Relaxed crystal structures

CuCrO2 (R-3m), relaxed in HSE06:
{"group": "R-3m", "cell": {"a": 2.979, "c": 17.058}, "sites": [["Cu", "3a", 0, 0, 0], ["Cr", "3b", 0, 0, 0.5], ["O", "6c", 0, 0, 0.1082]]}

Nd2Cu2O5 (P42/m), relaxed in r2SCAN+U:
{"group": "P4_2/m", "cell": {"a": 6.517, "c": 5.512}, "sites": [["Nd", "4j", 0.1078, 0.266, 0], ["Cu", "4j", 0.5883, 0.3136, 0], ["O", "8k", 0.4045, 0.2091, 0.2587], ["O", "2e", 0, 0, 0.25]]}

CuPdO2 (P42/mmc), relaxed in r2SCAN+U:
{"group": "P4_2/mmc", "cell": {"a": 5.977, "c": 5.236}, "sites": [["Cu", "4j", 0.2476, 0, 0], ["Pd", "4m", 0.2464, 0.5, 0], ["O", "8n", 0.242, 0.242, 0.25]]}

Nd2Cu3O6 (C2/m), relaxed in r2SCAN+U:
{"group": "C2/m", "cell": {"a": 16.162, "b": 5.634, "c": 6.329, "beta": 107.77}, "sites": [["Nd", "4i", 0.597, 0, 0.6674], ["Nd", "4i", 0.1729, 0, 0.3734], ["Cu", "4i", 0.0399, 0, 0.8389], ["Cu", "4i", 0.579, 0, 0.147], ["Cu", "4e", 0.25, 0.25, 0], ["O", "8j", 0.1249, 0.2471, 0.9959], ["O", "8j", 0.0397, 0.258, 0.3169], ["O", "8j", 0.2139, 0.255, 0.6832]]}

Sm2Cu3O6 (C2/m), relaxed in r2SCAN+U:
{"group": "C2/m", "cell": {"a": 15.963, "b": 5.589, "c": 6.268, "beta": 107.76}, "sites": [["Sm", "4i", 0.5973, 0, 0.6672], ["Sm", "4i", 0.1735, 0, 0.3763], ["Cu", "4i", 0.0392, 0, 0.834], ["Cu", "4i", 0.5795, 0, 0.1494], ["Cu", "4e", 0.25, 0.25, 0], ["O", "8j", 0.1244, 0.2474, 0.9939], ["O", "8j", 0.0411, 0.2582, 0.3235], ["O", "8j", 0.2137, 0.2563, 0.6799]]}

Nd4Cu5O11 (C2/m), relaxed in r2SCAN:
{"group": "C2/m", "cell": {"a": 28.913, "b": 5.574, "c": 6.39, "beta": 100.2}, "sites": [["Nd", "4i", 0.6666, 0, 0.7183], ["Nd", "4i", 0.2088, 0, 0.4006], ["Nd", "4i", 0.56, 0, 0.4334], ["Nd", "4i", 0.0264, 0, 0.7871], ["Cu", "4i", 0.1375, 0, 0.9118], ["Cu", "4i", 0.658, 0, 0.2061], ["Cu", "4i", 0.0955, 0, 0.2568], ["Cu", "4i", 0.5729, 0, 0.9647], ["Cu", "4e", 0.25, 0.25, 0], ["O", "8j", 0.1828, 0.2478, 0.0393], ["O", "8j", 0.1369, 0.2593, 0.3888], ["O", "8j", 0.2306, 0.2531, 0.6979], ["O", "8j", 0.0482, 0.24, 0.1292], ["O", "8j", 0.094, 0.2577, 0.7804], ["O", "4h", 0, 0.2513, 0.5]]}

Nd4Cu5O11 (C2/m), relaxed in r2SCAN+U:
{"group": "C2/m", "cell": {"a": 28.909, "b": 5.58, "c": 6.404, "beta": 100.16}, "sites": [["Nd", "4i", 0.6665, 0, 0.7174], ["Nd", "4i", 0.2089, 0, 0.4011], ["Nd", "4i", 0.56, 0, 0.4337], ["Nd", "4i", 0.0262, 0, 0.7869], ["Cu", "4i", 0.1376, 0, 0.9105], ["Cu", "4i", 0.6582, 0, 0.2059], ["Cu", "4i", 0.0954, 0, 0.2572], ["Cu", "4i", 0.5728, 0, 0.9648], ["Cu", "4e", 0.25, 0.25, 0], ["O", "8j", 0.1826, 0.2479, 0.0382], ["O", "8j", 0.137, 0.2593, 0.3897], ["O", "8j", 0.2305, 0.2536, 0.6968], ["O", "8j", 0.0481, 0.2401, 0.1298], ["O", "8j", 0.0938, 0.2573, 0.7795], ["O", "4h", 0, 0.2512, 0.5]]}

Nd4Cu5O11 (C2/m), relaxed in r2SCAN+U:
{"group": "C2/m", "cell": {"a": 12.997, "b": 3.957, "c": 11.873, "beta": 120.02}, "sites": [["Nd", "4i", 0.6254, 0, 0.8675], ["Nd", "4i", 0.69, 0, 0.2339], ["Cu", "2a", 0, 0, 0], ["Cu", "4i", 0.0775, 0, 0.3571], ["Cu", "4i", 0.6299, 0, 0.5396], ["O", "2b", 0, 0.5, 0], ["O", "4i", 0.0272, 0, 0.1745], ["O", "4i", 0.5703, 0, 0.3535], ["O", "4i", 0.144, 0, 0.538], ["O", "4i", 0.7039, 0, 0.7231], ["O", "4i", 0.2359, 0, 0.9081]]}

Nd4Cu5O11 (C2/m), relaxed in r2SCAN+U:
{"group": "C2/m", "cell": {"a": 12.986, "b": 3.957, "c": 23.736, "beta": 119.95}, "sites": [["Nd", "4i", 0.7246, 0, 0.208], ["Nd", "4i", 0.6592, 0, 0.0267], ["Nd", "4i", 0.5903, 0, 0.8424], ["Nd", "4i", 0.6557, 0, 0.5239], ["Cu", "4i", 0.0327, 0, 0.0897], ["Cu", "4i", 0.1131, 0, 0.27], ["Cu", "4i", 0.6652, 0, 0.3617], ["Cu", "4i", 0.0466, 0, 0.5895], ["Cu", "4i", 0.5947, 0, 0.6792], ["O", "2a", 0, 0, 0], ["O", "2c", 0, 0, 0.5], ["O", "4i", 0.5353, 0, 0.0909], ["O", "4i", 0.0625, 0, 0.1781], ["O", "4i", 0.6061, 0, 0.2686], ["O", "4i", 0.1801, 0, 0.3608], ["O", "4i", 0.736, 0, 0.4536], ["O", "4i", 0.537, 0, 0.5861], ["O", "4i", 0.1087, 0, 0.6793], ["O", "4i", 0.6694, 0, 0.7707], ["O", "4i", 0.1996, 0, 0.862], ["O", "4i", 0.7314, 0, 0.9537]]}
